Relaxed structures: amorphous SiO2/HfO2 with an oxide layer of 75% Gd and 25% La

Each slab has the added oxide between SiO2 below and HfO2 above. Learned potentials melted, quenched and relaxed it. DFT then relaxed only its middle, for up to 12 steps.

A slab (Gd6Hf24La2O108Si24), relaxed in r2SCAN:
164
Lattice="10.5 0 0 0 10.5 0 0 0 30" pbc="T T F"
O 8.34 2.939 5.468
O 9.342 5.638 5.707
O 2.795 9.296 5.898
O 0.24 7.899 6.032
O 4.373 0.968 6.056
O 0.444 3.66 6.066
Si 9.357 4.074 6.154
O 2.63 5.498 6.172
O 7.881 7.636 6.428
O 5.598 9.187 6.478
O 5.832 3.13 6.596
Si 9.432 7.019 6.575
Si 4.148 9.952 6.603
O 2.979 3.093 6.673
Si 1.805 4.212 6.798
O 5.072 6.774 6.766
Si 1.552 8.604 6.771
Si 4.413 2.364 6.904
Si 7.42 2.819 6.876
Si 6.339 7.835 7.042
Si 3.541 6.37 7.221
O 8.438 3.956 7.552
O 2.469 7.542 7.635
O 0.802 9.751 7.634
O 7.462 1.465 7.809
O 9.897 6.681 8.115
O 3.784 10.035 8.196
O 1.189 4.68 8.255
O 4.423 2.023 8.493
O 3.766 5.393 8.495
O 6.7 7.83 8.62
Si 0.62 0.262 8.874
O 9.77 1.144 8.86
O 1.883 1.278 8.874
Si 3.447 0.871 9.057
Si 0.252 5.694 9.116
Si 8.202 1.289 9.264
O 7.217 0.039 9.737
O 1.002 6.865 9.921
Si 4.146 5.581 10.097
O 10.051 4.735 10.202
Si 6.507 7.529 10.198
O 0.713 9.891 10.237
O 5.655 6.13 10.258
O 4.335 0.505 10.42
O 7.939 2.365 10.464
Si 5.864 10.402 10.686
O 3.846 4.185 10.877
O 3.317 6.71 10.943
O 5.669 8.806 10.851
O 7.797 7.355 11.121
Si 1.762 6.834 11.326
Si 0.013 4.494 11.744
Si 0.864 9.679 11.831
Si 7.065 2.253 11.853
O 6.4 0.772 11.991
O 5.943 3.379 12.008
O 1.222 5.532 12.129
O 0.336 3.002 12.166
O 1.445 8.189 12.151
Si 4.363 3.633 12.333
O 1.998 0.246 12.384
O 9.2 5.061 12.601
O 10.036 10.046 12.639
O 3.692 2.207 12.745
O 8.104 2.596 13.081
La 7.687 7.204 13.33
Si 3.067 0.899 13.416
O 4.127 4.626 13.566
Gd 10.371 1.469 13.65
Si 8.504 4.101 13.725
O 5.352 7.814 13.865
O 4.186 10.344 13.946
O 7.381 5.036 14.356
O 2.1 1.294 14.715
O 9.68 3.587 14.723
Si 5.083 9.187 14.721
Gd 4.059 6.286 14.915
O 1.915 6.252 15.005
O 9.135 7.765 15.18
O 6.537 9.663 15.206
O 9.192 0.843 15.495
Hf 0.321 6.903 15.851
O 4.106 8.734 15.968
La 2.354 3.471 16.322
Gd 8.324 9.651 16.345
Gd 8.864 2.724 16.53
Gd 2.614 10.322 16.636
O 4.341 5.123 16.827
O 0.919 8.501 16.798
O 0.15 5.205 16.906
O 3.763 1.759 16.993
O 0.613 2.143 17.092
O 6.8 2.359 17.184
Hf 5.426 1.598 18.23
O 6.753 10.149 18.294
O 6.517 6.985 18.483
O 1.536 0.046 18.613
O 9.38 0.081 18.581
Hf 5.121 5.414 18.605
O 9.248 6.863 18.609
O 4.143 10.242 18.57
O 9.308 3.339 18.724
O 4.023 7.149 18.679
O 4.649 3.402 18.926
Hf 10.486 5.141 18.868
Hf 0.306 1.668 19.009
O 1.562 3.776 19.026
Gd 0.251 8.629 18.97
Hf 5.46 8.685 18.959
O 1.299 6.521 19.352
O 6.858 4.962 19.886
O 6.879 1.705 19.96
Hf 7.945 6.881 20.09
Hf 8.017 10.427 20.09
Hf 3.108 3.262 20.239
Hf 2.876 10.475 20.206
Hf 7.987 3.335 20.259
Hf 2.879 7.128 20.302
O 6.868 8.672 20.384
O 1.729 1.695 20.453
O 1.773 8.798 20.517
O 3.899 5.237 20.551
O 4.205 1.57 20.679
O 9.393 1.643 20.682
O 9.359 5.162 20.666
O 4.266 8.733 20.693
O 9.297 8.691 20.663
O 2.974 3.423 22.32
O 8.225 3.423 22.31
O 2.975 6.922 22.321
O 8.226 6.922 22.31
O 2.974 10.425 22.321
O 8.225 10.424 22.311
O 0.252 3.42 22.51
O 5.5 3.418 22.515
O 0.253 6.92 22.508
O 5.5 6.918 22.514
O 0.251 10.418 22.512
O 5.499 10.419 22.515
Hf 4.386 1.669 22.807
Hf 9.639 1.669 22.795
Hf 4.386 5.168 22.807
Hf 9.639 5.169 22.795
Hf 4.388 8.668 22.805
Hf 9.639 8.668 22.795
Hf 1.721 3.418 23.903
Hf 6.976 3.418 23.897
Hf 1.721 6.918 23.902
Hf 6.975 6.918 23.896
Hf 1.722 10.418 23.903
Hf 6.976 10.417 23.897
O 0.575 1.669 24.323
O 3.016 1.672 24.279
O 5.829 1.668 24.328
O 8.269 1.671 24.267
O 0.574 5.17 24.324
O 3.016 5.169 24.278
O 5.828 5.168 24.328
O 8.268 5.171 24.265
O 0.574 8.667 24.325
O 3.016 8.671 24.277
O 5.828 8.668 24.328
O 8.268 8.67 24.265

A slab (Gd6Hf24La2O108Si24), relaxed in r2SCAN:
164
Lattice="10.5 0 0 0 10.5 0 0 0 29" pbc="T T F"
O 6.88 1.986 5.081
O 9.453 3.037 5.071
O 0.9 5.006 5.174
O 8.8 5.603 5.295
O 7.811 8.13 5.316
O 8.746 0.333 5.454
O 3.539 5.602 5.472
O 6.226 5.941 5.574
O 4.389 0.881 5.733
Si 8.409 1.913 5.657
Si 9.922 4.499 5.691
O 1.839 7.519 5.685
O 4.967 3.49 5.78
Si 2.026 5.938 5.938
Si 7.684 6.596 5.917
Si 5.539 1.998 6.004
O 10.185 8.838 6.003
O 2.057 10.131 5.985
Si 4.941 5.082 6.09
Si 8.664 9.329 6.064
Si 1.22 8.806 6.428
Si 3.386 0.126 6.775
O 8.416 2.32 7.228
O 10.035 4.465 7.32
O 5.978 1.661 7.55
O 1.813 5.718 7.539
O 7.998 6.759 7.532
O 3.985 9.291 7.461
O 8.048 9.364 7.584
O 4.933 5.23 7.694
O 3.024 1.074 8.018
O 1.264 8.725 8.049
O 1.68 3.224 8.117
Si 0.859 4.606 8.234
O 5.887 7.891 8.243
Si 7.259 2.281 8.343
Si 7.469 8.053 8.384
Si 4.512 8.521 8.762
Si 2.803 2.378 8.909
O 6.724 3.697 8.977
Si 5.228 4.378 9.032
O 4.168 3.18 9.107
O 3.526 7.348 9.284
O 9.838 9.906 9.299
O 7.888 1.346 9.534
Si 0.706 9.055 9.527
O 0.432 5.023 9.712
O 7.802 8.069 9.96
O 4.847 9.47 10.037
Si 9.099 0.521 10.234
O 4.95 5.354 10.31
O 0.503 7.628 10.292
O 2.295 2.045 10.389
O 1.579 10.015 10.513
Si 3.831 6.498 10.645
O 10.276 1.479 10.784
Si 0.84 6.133 10.806
O 2.415 5.868 11.147
Si 1.32 1.01 11.159
Si 7.824 8.661 11.463
O 8.535 10.131 11.491
Si 4.82 9.112 11.646
O 4.366 7.529 11.755
O 10.455 5.725 12.114
O 6.402 9.035 12.162
O 8.522 7.585 12.417
O 4.019 10.157 12.474
O 1.536 1.25 12.717
Si 9.729 6.788 13.163
O 0.436 7.835 13.415
La 1.261 3.522 13.792
Gd 3.065 0.578 14.222
O 9.196 6.003 14.451
Gd 7.293 10.214 14.55
O 3.403 2.851 14.796
Si 0.632 8.676 14.807
O 10.194 2.526 14.866
O 2.159 9.159 14.894
O 7.212 1.84 14.997
O 9.874 9.692 14.985
O 5.138 10.389 15.08
O 1.475 5.033 15.479
O 4.825 6.623 15.55
O 7.437 8.321 15.671
Gd 7.024 6.088 15.983
O 0.298 7.654 16.047
Gd 5.196 1.957 16.186
Hf 8.793 2.284 16.204
Gd 3.678 4.894 16.28
Hf 10.251 5.64 16.331
La 4.169 8.598 16.322
O 5.847 4.146 16.36
O 8.657 4.287 16.518
O 2.877 0.766 16.612
O 8.16 0.13 16.751
Hf 9.086 8.778 16.81
O 8.774 6.797 17.339
O 10.212 2.045 17.718
O 6.947 2.061 17.755
O 3.397 6.223 18.044
O 5.356 9.718 18.05
O 0.37 9.811 17.987
Hf 1.596 0.98 18.064
O 0.504 5.822 18.148
O 4.486 3.128 18.198
O 6.306 5.966 18.259
Hf 6.513 3.934 18.417
Hf 7.148 0.256 18.669
O 8.36 8.993 18.821
O 1.727 2.831 18.957
O 8.405 3.979 19.292
O 3.136 0.713 19.455
Hf 1.827 6.293 19.532
Hf 10.042 2.744 19.638
Gd 9.104 6.102 19.557
O 8.674 0.954 19.724
Hf 4.79 6.292 19.653
O 3.18 7.908 19.791
Hf 4.355 9.64 19.815
Hf 9.95 9.764 19.775
Hf 3.49 2.907 19.867
O 3.094 4.861 20.143
O 5.813 0.656 20.201
O 0.582 0.92 20.219
O 5.664 4.423 20.212
O 0.34 7.805 20.174
O 0.331 4.605 20.287
O 5.723 7.968 20.26
O 9.728 2.686 21.847
O 9.727 6.189 21.847
O 4.479 2.691 21.855
O 4.479 6.191 21.854
O 4.48 9.693 21.855
O 9.729 9.691 21.851
O 1.759 2.692 22.042
O 7.008 2.693 22.049
O 1.758 6.19 22.047
O 1.76 9.69 22.046
O 7.009 9.695 22.049
O 7.008 6.194 22.054
Hf 0.644 0.94 22.328
Hf 5.893 0.944 22.338
Hf 0.646 4.439 22.329
Hf 5.896 4.443 22.339
Hf 0.646 7.94 22.331
Hf 5.897 7.945 22.337
Hf 3.23 2.69 23.438
Hf 8.484 2.69 23.436
Hf 3.232 6.19 23.439
Hf 8.486 6.191 23.439
Hf 3.232 9.69 23.438
Hf 8.483 9.693 23.438
O 4.529 0.941 23.815
O 9.781 0.941 23.807
O 4.53 4.442 23.814
O 9.782 4.439 23.804
O 4.53 7.94 23.811
O 9.782 7.936 23.807
O 2.087 0.943 23.854
O 7.338 0.944 23.863
O 2.087 4.44 23.86
O 7.34 4.442 23.865
O 2.087 7.941 23.86
O 7.34 7.947 23.864

A slab (Gd6Hf24La2O108Si24), relaxed in r2SCAN:
164
Lattice="10.5 0 0 0 10.5 0 0 0 30" pbc="T T F"
O 8.882 0.385 5.228
O 0.942 1.291 5.321
O 6.196 0.616 5.54
O 3.593 0.827 5.455
O 0.524 9.231 5.45
O 0.556 6.672 5.682
Si 10.387 0.167 5.808
O 7.774 2.646 6.021
O 2.601 3.229 5.963
Si 7.65 1.052 6.073
Si 2.325 1.642 6.064
O 9.667 4.363 6.179
O 2.803 8.039 6.187
Si 1.197 8.036 6.303
Si 4.857 0.524 6.438
O 7.023 5.058 6.444
O 5.389 7.23 6.37
Si 0.125 5.529 6.748
Si 8.195 3.984 6.8
O 4.294 5.002 6.775
Si 5.708 5.776 7.031
Si 4.173 8.086 7.047
O 4.696 9.592 7.14
Si 2.924 4.26 7.178
O 10.269 0.291 7.418
O 1.544 5.079 7.408
O 7.701 0.554 7.625
O 2.305 1.253 7.667
O 4.858 1.587 7.696
O 9.619 6.216 7.842
O 0.794 8.129 7.9
O 8.791 8.791 8.322
Si 8.999 10.402 8.328
O 8.339 3.732 8.396
O 3.883 7.493 8.541
Si 3.509 1.893 8.574
O 3.242 3.494 8.583
O 5.988 5.991 8.619
Si 9.894 7.629 8.579
Si 4.888 6.726 9.585
O 9.47 0.563 9.699
O 3.54 1.048 9.955
Si 8.558 3.87 10.035
O 10 7.645 10.194
O 3.985 5.599 10.324
O 5.54 7.855 10.474
O 10.117 4.045 10.58
O 7.759 5.129 10.72
Gd 5.437 9.975 10.723
O 8.06 2.476 10.766
Si 8.626 0.968 11.022
O 7.498 10.296 11.059
O 2.881 3.197 11.152
Si 3.349 1.699 11.507
Si 3.216 4.766 11.451
O 1.703 5.428 11.729
O 4.861 1.429 12.015
Si 0.224 4.712 11.96
Gd 9.41 8.705 12.026
O 9.607 0.589 12.238
Si 7.967 5.699 12.258
O 9.619 5.874 12.41
O 2.412 0.837 12.492
O 7.471 7.306 12.522
O 4.013 4.778 12.835
O 5.357 9.195 12.783
O 0.53 3.746 13.235
O 7.319 4.725 13.306
Si 6.513 8.315 13.488
O 0.179 8.688 13.815
Gd 4.223 0.353 13.992
O 7.675 9.364 13.992
La 0.426 1.395 14.082
La 5.714 3.558 14.412
Gd 2.394 4.995 14.359
O 6.298 1.155 14.469
O 3.554 2.477 14.669
O 5.829 7.581 14.727
Si 7.521 0.216 15.007
O 8.936 0.939 15.118
O 1.867 7.055 15.214
Si 0.436 7.906 15.19
O 4.368 5.437 15.292
O 3.644 9.428 15.521
O 9.7 6.946 15.65
Si 5.455 6.458 15.83
O 6.869 5.677 16.035
O 1.258 1.258 16.26
O 1.988 4.321 16.386
O 6.979 10.129 16.44
O 0.826 8.863 16.476
Gd 3.082 2.375 16.782
Hf 2.841 8.271 16.753
O 5.268 3.264 16.982
Hf 8.464 6.281 17.02
O 4.865 7.109 17.237
Gd 0.529 0.04 17.942
O 9.784 5.135 18.014
Hf 1.276 4.955 18.083
O 2.738 9.866 18.079
O 1.968 6.86 18.308
O 8.041 7.731 18.255
Hf 6.874 10.443 18.333
O 7.612 1.96 18.473
O 1.832 3.046 18.564
O 7.202 5.168 18.569
Hf 5.968 3.278 18.747
O 8.916 10.239 18.694
O 5.213 1.181 18.794
O 5.552 8.99 19.068
Hf 5.752 6.678 19.185
O 4.856 4.966 19.541
Hf 3.952 10.232 19.589
O 0.369 8.827 19.828
O 0.255 1.21 19.99
Hf 8.923 8.5 20.008
Hf 8.797 1.616 20.099
Hf 8.7 5.055 20.053
O 9.882 3.469 20.234
O 1.669 5.042 20.152
O 9.926 6.635 20.293
Hf 1.493 7.177 20.262
O 3.051 1.444 20.427
Hf 1.39 2.851 20.433
O 3.159 8.47 20.4
O 7.304 3.346 20.537
O 7.306 6.844 20.523
O 7.51 10.357 20.564
O 4.963 6.775 21.544
O 4.957 10.282 21.553
O 4.909 3.282 21.743
O 8.418 1.604 22.142
O 8.378 5.073 22.134
O 8.45 8.523 22.1
O 2.464 3.306 22.214
Hf 4.033 5.023 22.226
O 2.481 6.78 22.204
Hf 3.955 1.512 22.278
Hf 3.953 8.545 22.292
O 2.643 10.246 22.385
Hf 6.888 3.289 22.509
Hf 6.888 6.793 22.508
Hf 6.888 10.29 22.512
O 5.998 1.54 23.134
O 5.999 5.041 23.127
O 5.997 8.54 23.135
O 10.473 3.28 23.165
O 10.472 6.786 23.168
O 10.472 10.284 23.176
Hf 9.41 1.538 23.881
Hf 9.412 5.039 23.868
Hf 9.41 8.539 23.877
O 3.05 1.536 24.054
Hf 1.724 3.285 24.101
O 3.052 5.04 24.053
Hf 1.725 6.787 24.103
O 3.054 8.539 24.065
Hf 1.725 10.284 24.107
O 8.196 3.288 24.228
O 8.194 6.783 24.224
O 8.193 10.284 24.234
O 0.685 5.034 24.941
O 0.683 8.533 24.948
O 0.684 1.539 24.95

A slab (Gd6Hf24La2O108Si24), relaxed in r2SCAN:
164
Lattice="10.5 0 0 0 10.5 0 0 0 29" pbc="T T F"
O 8.595 2.858 5.158
O 0.786 3.398 5.335
O 10.207 0.818 5.423
O 5.875 2.416 5.48
O 2.65 5.409 5.497
O 3.262 2.797 5.633
O 3.583 8.041 5.707
O 1.741 9.798 5.699
Si 10.053 2.413 5.761
O 4.184 0.282 5.919
Si 2.167 3.931 6.038
Si 7.246 3.088 6.06
O 9.866 8.601 6.117
Si 4.482 1.883 6.164
Si 0.245 10.005 6.233
O 7.181 4.684 6.342
O 5.073 6.066 6.271
Si 3.532 6.531 6.311
O 7.477 7.368 6.308
Si 3.209 9.513 6.294
Si 6.567 6.095 6.845
Si 8.673 8.107 7.141
O 10.048 2.59 7.371
O 7.49 2.323 7.469
O 2.063 4.099 7.672
O 4.572 2.184 7.753
O 2.935 6.519 7.831
O 0.291 10.341 7.823
O 3.147 9.309 7.897
O 8.343 9.506 7.936
Si 8.811 2.454 8.391
O 8.938 7.068 8.41
O 6.499 6.269 8.466
Si 2.335 5.307 8.743
Si 9.527 10.202 8.833
O 5.409 10.488 8.796
Si 5.5 1.585 8.927
Si 4.006 9.716 9.236
O 8.939 1.144 9.311
O 8.957 3.774 9.281
O 0.786 5.435 9.419
Si 7.776 6.687 9.485
O 3.328 4.901 9.94
O 6.295 2.394 9.957
O 3.268 0.339 10.126
O 4.429 8.392 10.052
O 9.895 9.318 10.075
Si 9.962 4.767 10.181
O 8.734 5.862 10.527
O 7.037 7.742 10.472
Si 5.51 7.719 11.074
O 5.121 6.173 11.29
O 10.277 3.959 11.503
Si 3.857 5.175 11.472
Si 2.477 0.609 11.573
Si 10.276 9.707 11.626
O 1.415 9.858 11.638
O 2.026 2.099 11.738
La 7.971 2.098 11.829
O 6.622 0.281 11.992
O 9.572 0.549 12.056
O 4.334 3.779 12.188
O 2.692 5.773 12.406
O 10.104 8.307 12.38
O 5.542 8.426 12.507
O 3.469 0.045 12.756
Gd 1.332 3.804 13.101
Si 6.417 9.699 13.125
Gd 8.589 6.845 13.208
Gd 1.545 7.671 13.358
O 6.45 2.624 13.512
O 7.685 4.979 13.484
Si 4.989 3.258 13.598
O 0.205 5.971 13.661
O 7.744 9.055 13.769
Si 3.945 0.479 14.216
O 3.977 2.126 14.305
O 5.416 10.25 14.375
O 1.046 2.096 14.533
O 5.128 4.485 14.632
O 9.106 0.862 14.976
O 9.418 3.464 15.034
O 0.501 8.916 14.971
Hf 7.413 3.931 15.121
Si 10.138 2.026 15.352
O 2.309 4.423 15.361
O 2.455 7.284 15.41
O 8.795 7.312 15.441
Hf 9.01 9.437 15.488
O 3.087 10.494 15.507
Hf 3.917 5.806 15.635
O 5.489 7.134 15.583
La 0.149 5.793 16.009
O 6.712 2.443 16.272
Gd 2.437 2.321 16.389
O 7.811 5.153 16.616
O 7.347 9.156 16.588
Gd 5.069 9.306 16.6
Hf 1.553 9.052 16.705
Hf 7.152 7.093 16.812
O 0.235 1.932 16.882
O 10.118 9.827 17.221
O 4.42 5.067 17.313
O 4.87 0.811 17.702
O 0.672 7.506 17.675
O 3.233 8.499 17.697
O 0.083 4.48 17.879
Hf 6.561 1.984 18.113
O 5.71 7.761 18.106
O 1.974 0.433 18.213
O 8.401 1.489 18.54
O 8.361 6.894 18.519
O 2.808 3.127 18.588
Hf 10.3 0.883 18.674
O 6.56 3.877 18.703
Gd 8.586 4.657 18.997
Hf 4.529 4.351 19.153
Hf 9.955 7.771 19.22
Hf 3.674 0.763 19.32
O 2.808 5.782 19.314
Hf 4.118 7.579 19.27
Hf 1.361 4.356 19.361
O 4.994 2.334 19.778
O 0.266 2.587 19.808
O 4.567 9.554 19.82
O 10.41 9.626 19.812
O 5.302 6.023 19.908
O 10.49 5.965 19.91
O 9.107 0.787 21.446
O 3.852 4.285 21.45
O 9.101 4.287 21.447
O 9.104 7.779 21.45
O 3.856 0.781 21.452
O 3.855 7.785 21.453
O 1.132 0.78 21.648
O 6.384 0.781 21.639
O 6.379 4.281 21.64
O 6.381 7.782 21.641
O 1.13 4.281 21.652
O 1.132 7.775 21.651
Hf 0.017 2.53 21.934
Hf 5.266 2.53 21.931
Hf 0.015 6.028 21.94
Hf 5.265 6.031 21.93
Hf 0.019 9.528 21.933
Hf 5.265 9.532 21.934
Hf 2.603 0.779 23.037
Hf 7.853 0.781 23.029
Hf 2.604 4.279 23.038
Hf 7.85 4.28 23.031
Hf 2.603 7.777 23.04
Hf 7.851 7.78 23.032
O 3.896 2.53 23.404
O 9.144 2.533 23.402
O 3.899 6.031 23.406
O 9.145 6.03 23.411
O 3.897 9.533 23.409
O 9.145 9.534 23.4
O 1.454 2.529 23.464
O 6.703 2.531 23.457
O 1.456 6.028 23.47
O 6.703 6.031 23.455
O 1.454 9.527 23.463
O 6.704 9.531 23.458

A slab (Gd6Hf24La2O108Si24), relaxed in r2SCAN:
164
Lattice="10.5 0 0 0 10.5 0 0 0 29" pbc="T T F"
O 2.804 2.815 5.079
O 8.186 3.61 5.061
O 5.684 2.677 5.227
O 4.209 0.537 5.29
O 9.304 6.249 5.317
O 7.726 0.898 5.444
O 0.268 4.088 5.4
O 0.856 7.983 5.502
Si 4.201 2.12 5.652
Si 7.235 2.443 5.735
Si 9.264 4.665 5.734
O 8.827 8.846 5.743
O 6.186 9.282 5.723
O 3.549 8.567 5.81
Si 1.425 3.113 5.971
Si 9.853 7.605 6.053
Si 4.667 9.713 6.111
Si 7.643 9.903 6.136
O 0.707 1.694 6.365
Si 2.077 8.446 6.486
O 1.689 9.894 7.09
O 4.124 2.274 7.258
O 8.797 4.752 7.288
O 7.365 2.613 7.357
O 1.978 3.761 7.356
Si 0.971 0.713 7.648
O 2.145 7.383 7.718
O 10.065 7.369 7.68
O 4.688 10.034 7.699
O 7.71 10.076 7.747
Si 2.926 2.761 8.225
Si 7.881 3.848 8.275
O 10.11 0.345 8.41
Si 6.201 10.265 8.544
O 1.993 1.491 8.655
Si 0.854 7.152 8.683
O 6.635 4.632 8.927
O 6.189 1.186 9.365
O 0.182 5.737 9.368
O 3.503 3.594 9.47
O 8.994 3.63 9.462
O 6.13 9.048 9.625
Si 10.485 0.32 10.145
O 1.071 7.867 10.078
Si 9.59 4.94 10.244
O 3.617 8.466 10.27
O 1.518 10.273 10.444
Si 6.653 4.581 10.558
O 10.345 1.788 10.679
Si 2.137 8.841 10.789
Si 4.968 9.202 10.752
Si 5.699 1.521 10.948
O 4.577 0.251 10.973
O 6.851 3.013 11.01
Si 3.912 3.912 11.004
O 8.069 5.426 10.957
O 5.162 5.019 11.051
O 9.573 9.83 11.145
O 4.544 2.555 11.611
O 10.301 4.52 11.642
O 2.617 4.488 11.778
O 6.842 0.763 11.975
Gd 8.779 2.241 12.056
O 5.59 8.752 12.185
O 2.224 8.473 12.372
Si 1.202 4.484 12.584
Si 9.463 9.666 12.803
Si 6.524 9.908 12.935
O 7.95 9.158 13.133
O 1.064 6.046 13.214
O 10.371 8.394 13.367
O 9.653 0.632 13.463
O 0.886 3.244 13.495
Si 1.342 7.663 13.479
Gd 8.781 5.644 13.838
O 8.235 3.409 13.869
O 6.639 5.865 14.221
O 5.724 10.429 14.186
O 2.223 7.764 14.824
Gd 3.942 9.464 14.947
La 5.891 3.754 14.953
O 3.405 3.771 15.061
Gd 10.059 2.378 15.15
O 2.779 0.643 15.327
O 10.048 4.659 15.407
O 8.549 6.896 15.693
Hf 6.539 6.812 16.059
O 4.931 5.561 16.233
Hf 3.072 2.311 16.252
La 2.581 5.806 16.278
O 5.366 8.52 16.371
O 5.082 2.099 16.608
O 7.294 4.907 16.846
O 1.184 2.647 16.86
O 9.308 1.318 16.982
Hf 9.308 5.475 17.021
O 0.691 6.2 17.614
O 3.733 7.014 18.097
O 3.606 3.476 18.156
O 6.385 7.06 18.225
O 9.486 3.819 18.342
O 6.392 0.05 18.41
Hf 10.492 1.946 18.35
Gd 5.508 4.918 18.392
O 8.966 6.965 18.429
O 3.631 10.495 18.421
Hf 5.327 8.799 18.522
Hf 5.184 1.584 18.562
O 0.381 10.479 18.923
O 6.628 2.887 18.983
Hf 0.194 6.824 19.505
Gd 8.45 10.266 19.585
O 1.657 1.938 19.761
O 1.62 8.276 19.789
Hf 2.172 10.347 19.792
Hf 8.23 3.676 19.91
O 1.704 5.396 19.91
Hf 3.158 6.914 19.942
Hf 2.771 3.564 19.978
Hf 7.723 7.035 19.98
O 6.8 8.759 20.013
O 6.937 5.217 20.078
O 9.231 1.849 20.21
O 4.201 8.643 20.305
O 4.246 1.968 20.354
O 4.223 5.172 20.358
O 9.46 8.414 20.394
O 9.482 5.407 20.452
O 2.986 3.479 22.007
O 8.237 3.487 22.01
O 2.991 6.985 22.006
O 8.239 6.984 22.012
O 2.99 10.491 22.011
O 8.241 10.484 22.011
O 0.265 3.485 22.206
O 5.515 3.482 22.204
O 0.267 6.983 22.2
O 5.517 6.985 22.208
O 0.267 10.484 22.208
O 5.519 10.485 22.201
Hf 4.4 1.733 22.494
Hf 9.653 1.734 22.494
Hf 4.404 5.234 22.49
Hf 9.651 5.234 22.495
Hf 4.405 8.736 22.492
Hf 9.653 8.733 22.495
Hf 1.738 3.483 23.594
Hf 6.986 3.483 23.594
Hf 1.739 6.982 23.59
Hf 6.99 6.983 23.598
Hf 1.739 10.484 23.596
Hf 6.988 10.484 23.594
O 0.59 1.734 24.022
O 3.032 1.735 23.97
O 5.839 1.733 24.021
O 8.28 1.736 23.965
O 0.592 5.236 24.02
O 3.033 5.233 23.96
O 5.841 5.234 24.019
O 8.282 5.235 23.97
O 0.592 8.731 24.021
O 3.033 8.736 23.962
O 5.842 8.737 24.022
O 8.283 8.734 23.968

A slab (Gd6Hf24La2O108Si24), relaxed in r2SCAN:
164
Lattice="10.5 0 0 0 10.5 0 0 0 29" pbc="T T F"
O 7.322 1.73 5.06
O 6.641 9.567 5.139
O 9.236 10.458 5.168
O 7.495 7.1 5.325
O 0.609 8.67 5.285
O 7.77 4.581 5.377
O 1.306 0.767 5.528
Si 7.697 0.242 5.612
O 10.034 6.24 5.591
O 4.83 7.526 5.727
O 2.22 6.694 5.785
Si 0.179 10.134 5.823
Si 6.352 8.117 5.871
O 3.028 2.708 5.998
Si 7.357 3.101 5.966
Si 8.454 5.959 5.968
O 4.219 4.967 6.088
Si 0.727 7.261 6.085
Si 3.73 6.478 6.352
O 5.844 3.1 6.583
Si 1.938 1.7 6.7
Si 4.263 3.494 6.754
O 8.655 2.882 6.895
O 7.672 0.173 7.246
O 0.671 2.4 7.501
O 6.643 8.289 7.454
O 0.143 10.117 7.453
O 8.443 6.073 7.601
O 0.541 7.594 7.686
O 2.887 0.908 7.787
O 3.634 6.554 7.949
Si 9.725 2.888 8.082
O 3.903 3.24 8.347
Si 7.491 9.409 8.255
Si 0.024 8.908 8.534
O 10.012 4.357 8.717
O 8.92 8.846 8.801
Si 3.494 1.807 9.043
Si 8.869 5.47 9.029
O 9.28 1.794 9.218
O 4.92 1.196 9.534
Si 3.913 6.708 9.523
O 6.682 9.8 9.576
O 7.5 4.88 9.717
O 0.896 9.229 9.824
O 5.513 6.64 9.873
O 9.522 6.536 10.069
O 3.314 8.124 10.16
O 2.49 1.934 10.259
Si 6.02 0.491 10.438
O 3.214 5.507 10.359
Si 6.433 5.582 10.722
Si 8.916 1.662 10.788
O 7.272 1.466 10.933
Si 1.905 8.55 10.877
O 9.325 3.129 11.356
O 5.416 4.606 11.544
Si 10.137 6.696 11.55
O 1.134 7.246 11.46
O 9.514 0.537 11.784
Si 3.85 5.218 11.848
O 7.344 6.313 11.836
O 5.499 10.391 11.826
O 2.142 9.462 12.19
Gd 1.982 2.072 12.328
O 10.204 5.339 12.365
O 9.316 7.799 12.527
O 3.171 3.993 12.614
O 4.057 6.616 12.618
Si 9.691 3.859 12.741
Gd 4.442 8.733 12.854
Gd 7.581 0.115 13.141
Si 7.776 7.273 13.051
O 6.767 8.491 13.181
O 3.675 1.524 13.522
O 0.33 3.09 13.546
O 8.344 3.974 13.62
Hf 0.367 9.484 13.737
Gd 4.912 3.316 14.136
O 1.277 0.648 14.258
O 6.619 1.627 14.255
O 7.982 6.455 14.426
O 9.284 10.163 14.571
O 3.739 9.328 14.844
Si 8.036 4.893 14.934
Hf 3.061 0.718 15.221
O 0.782 8.443 15.271
O 6.607 4.349 15.415
O 4.142 4.942 15.466
O 4.644 1.832 15.924
La 0.009 2.32 15.865
O 7.102 9.708 15.851
O 9.238 4.669 15.99
Hf 6.56 0.999 16.168
O 2.225 2.229 16.4
La 2.726 8.149 16.572
O 8.22 1.883 16.776
Hf 5.383 5.194 16.895
Gd 9 9.184 16.854
O 2.872 10.416 17.333
O 7.226 5.996 17.423
O 10.268 0.385 17.724
O 4.366 6.79 17.705
O 5.423 0.591 17.89
Hf 3.734 1.814 17.886
O 9.966 7.019 17.902
O 4.969 3.539 17.979
Hf 8.931 5.205 17.954
O 10.33 3.474 18.051
O 7.867 10.159 18.62
Hf 8.787 1.693 18.725
O 7.822 3.736 18.859
O 2.224 8.092 18.994
O 2.243 2.172 19.203
Gd 1.193 0.009 19.397
O 2.115 5.489 19.53
Hf 3.89 6.917 19.594
Hf 0.564 7.05 19.598
Hf 6.158 10.46 19.615
Hf 6.06 3.388 19.72
Hf 1.038 3.68 19.652
O 4.79 1.743 20.044
O 7.25 1.663 19.988
O 10.016 5.271 20.014
O 4.858 8.728 20.049
O 10.252 1.83 20.127
O 4.944 5.237 20.109
O 10.31 8.802 20.127
O 6.127 0.015 21.745
O 6.125 3.518 21.745
O 6.126 7.014 21.744
O 0.878 0.015 21.756
O 0.876 3.513 21.752
O 0.878 7.019 21.751
O 3.599 0.018 21.938
O 8.852 0.016 21.945
O 3.595 3.516 21.937
O 8.85 3.517 21.945
O 3.6 7.016 21.945
O 8.848 7.019 21.94
Hf 4.715 1.768 22.225
Hf 9.967 1.767 22.237
Hf 4.713 5.265 22.227
Hf 9.963 5.269 22.231
Hf 4.716 8.768 22.225
Hf 9.967 8.766 22.236
Hf 2.134 0.015 23.337
Hf 7.379 0.014 23.331
Hf 2.129 3.514 23.335
Hf 7.376 3.516 23.332
Hf 2.129 7.016 23.336
Hf 7.376 7.015 23.33
O 0.835 1.767 23.713
O 6.083 1.769 23.698
O 0.831 5.27 23.703
O 6.079 5.267 23.702
O 0.837 8.765 23.711
O 6.083 8.767 23.699
O 3.279 1.766 23.754
O 8.524 1.766 23.758
O 3.274 5.262 23.756
O 8.521 5.268 23.755
O 3.28 8.769 23.755
O 8.525 8.764 23.758
